Relaxed structures: Fd-3m Ge(111) on R-3m GaGeTe(0001)

1 cell of Ge(111) on 1 of GaGeTe(0001), with [01-1] along [1-210]; the film is strained by +1.3% and +1.3% in the plane and −0.6% along its normal. The learned potential PET-MAD placed the film on the substrate, for up to three pairs of terminations. DFT then relaxed up to 6 Å on each side of the interface, with the rest of the substrate held and the rest of the film rigid, and the same atoms of each slab alone.

The interface (Ga4Ge18HTe4), relaxed in r2SCAN+rVV10:
27
Lattice="4.0539 0 0 -2.0269 3.5107 0 0 0 57.6" pbc="T T F"
Te 0.008 0.002 6.59
Ga 2.033 1.173 7.847
Ge 2.028 1.17 10.27
Ge 0 2.341 11.082
Ga 0 2.341 13.506
Te 0 0 14.766
Te 0 2.341 18.332
Ga 0 0 19.592
Ge 0 0 22.016
Ge 2.027 1.17 22.819
Ga 2.052 1.154 25.256
Te 0.028 2.322 26.543
Ge 4.016 0 29.127
Ge 1.985 1.173 29.92
Ge 1.972 1.178 32.39
Ge -0.057 2.349 33.193
Ge -0.055 2.348 35.654
Ge 3.999 0.008 36.449
Ge 3.999 0.008 38.901
Ge 1.972 1.178 39.696
Ge 1.972 1.178 42.148
Ge -0.055 2.348 42.943
Ge -0.053 2.354 45.393
Ge 4.001 0.014 46.193
Ge 4.001 0.013 48.639
Ge 1.974 1.184 49.396
H 1.976 1.185 50.938

The strained slab of Fd-3m Ge(111) alone (Ge14H), relaxed in r2SCAN+rVV10:
15
Lattice="4.0539 0 0 -2.0269 3.5107 0 0 0 35.84" pbc="T T F"
Ge 2.01 3.493 7.09
Ge 2.005 1.155 7.799
Ge 1.993 1.16 10.291
Ge -0.038 2.332 11.081
Ge -0.03 2.327 13.55
Ge 1.997 3.498 14.345
Ge 1.997 3.498 16.797
Ge 1.997 1.157 17.592
Ge 1.997 1.157 20.044
Ge -0.03 2.327 20.839
Ge -0.028 2.333 23.289
Ge 2 3.503 24.089
Ge 1.999 3.503 26.535
Ge 1.999 1.163 27.292
H 2.001 1.163 28.834
